Relaxed structures: Si/Si0.46875Ge0.53125 on Si0.9375Ge0.0625(001)

Each layer is strained to the substrate's lattice, and an alloy is one quasirandom cell.

Bulk Si0.46875Ge0.53125, strained in its (001) plane (17 Ge and 15 Si atoms), relaxed in r2SCAN+rVV10:
32
Lattice="7.7004 0 0 0 7.7004 0 0 0 11.2225" pbc="T T T"
Ge 3.885 0.012 0.666
Ge 7.664 0.014 0.725
Ge 0.026 3.837 0.725
Ge 3.824 3.84 0.666
Ge 1.94 0.003 2.109
Si 5.756 0.03 2.131
Si 1.942 3.845 2.109
Ge 5.758 3.821 2.132
Si 5.745 1.897 3.529
Ge 1.955 1.955 3.528
Ge 1.956 5.744 3.53
Ge 5.745 5.806 3.53
Si 3.874 1.924 4.93
Ge 7.674 1.924 4.929
Ge 0 5.775 4.966
Si 3.851 5.775 4.962
Si 0.025 0.012 6.345
Si 3.827 0.01 6.292
Si 3.882 3.839 6.292
Si 7.669 3.837 6.344
Si 1.941 0.03 7.69
Ge 5.762 0.026 7.695
Ge 1.94 3.82 7.689
Si 5.76 3.824 7.695
Si 1.955 1.898 9.096
Si 5.746 1.952 9.096
Ge 5.744 5.745 9.096
Ge 1.956 5.806 9.096
Ge 0 1.925 10.465
Si 3.851 1.926 10.468
Si 3.854 5.776 10.516
Ge 7.696 5.776 10.518

A superlattice of the two layers (28 Ge and 68 Si atoms), relaxed in r2SCAN:
96
Lattice="7.7004 0 0 0 7.7004 0 0 0 33.0931" pbc="T T T"
Si 0.002 0.004 0.717
Si 3.849 0.002 0.682
Si 3.861 3.847 0.682
Si 7.691 3.845 0.716
Si 5.768 -0.001 2.05
Si 1.933 3.844 2.041
Si 1.933 0.005 2.05
Si 5.768 3.85 2.059
Si 1.929 1.927 3.403
Si 5.772 1.923 3.404
Si 1.928 5.773 3.393
Si 5.772 5.777 3.404
Si 0.002 5.775 4.748
Si 0 1.925 4.751
Si 3.85 1.925 4.756
Si 3.848 5.775 4.753
Si 0.001 -0.001 6.102
Si 3.849 -0.001 6.105
Si 0 3.851 6.102
Si 3.85 3.851 6.105
Si 1.924 0 7.456
Si 5.776 0 7.455
Si 1.924 3.85 7.456
Si 5.776 3.851 7.455
Si 1.925 1.925 8.807
Si 5.775 1.926 8.807
Si 1.925 5.776 8.807
Si 5.775 5.775 8.807
Si 0.001 1.925 10.158
Si 3.85 1.925 10.16
Si 0 5.776 10.158
Si 3.85 5.776 10.159
Si 3.851 0 11.512
Si 7.699 0 11.509
Si 0.002 3.851 11.509
Si 3.847 3.851 11.512
Si 5.777 0 12.864
Si 1.923 3.853 12.868
Si 5.777 3.851 12.855
Si 1.923 7.699 12.859
Si 1.92 1.92 14.211
Si 5.78 1.932 14.209
Si 1.92 5.782 14.221
Si 5.78 5.77 14.21
Si 3.851 1.926 15.549
Si 7.699 1.926 15.564
Si 3.856 5.776 15.555
Si 7.694 5.776 15.571
Ge 3.88 0.003 16.95
Ge 7.668 0.003 16.971
Ge 0.019 3.848 16.971
Ge 3.83 3.849 16.95
Si 5.766 0.023 18.397
Ge 5.767 3.828 18.406
Si 1.933 3.852 18.374
Ge 1.931 7.697 18.381
Si 5.749 1.896 19.791
Ge 1.952 1.956 19.79
Ge 1.952 5.742 19.802
Ge 5.749 5.808 19.803
Si 3.874 1.924 21.188
Ge 7.674 1.924 21.195
Ge 0 5.775 21.237
Si 3.851 5.775 21.226
Si 0.025 0.013 22.608
Si 3.827 0.011 22.552
Si 3.882 3.838 22.551
Si 7.669 3.836 22.608
Si 1.942 0.031 23.948
Ge 1.94 3.82 23.948
Ge 5.761 0.026 23.953
Si 5.759 3.823 23.953
Si 1.955 1.898 25.352
Si 5.746 1.952 25.351
Ge 5.745 5.743 25.352
Ge 1.955 5.807 25.353
Ge 0 1.926 26.72
Si 3.851 1.926 26.72
Si 3.854 5.776 26.77
Ge 7.696 5.776 26.774
Ge 3.886 0.013 28.14
Ge 3.823 3.838 28.14
Ge 7.662 0.016 28.202
Ge 0.028 3.836 28.203
Ge 1.942 0.006 29.578
Si 5.754 0.032 29.609
Si 1.945 3.842 29.587
Ge 5.756 3.818 29.602
Ge 1.961 1.949 31.006
Si 5.741 1.903 31.007
Ge 1.96 5.749 30.995
Ge 5.741 5.801 30.995
Si 3.875 1.924 32.416
Ge 7.674 1.924 32.403
Ge 0 5.775 32.42
Si 3.851 5.775 32.431
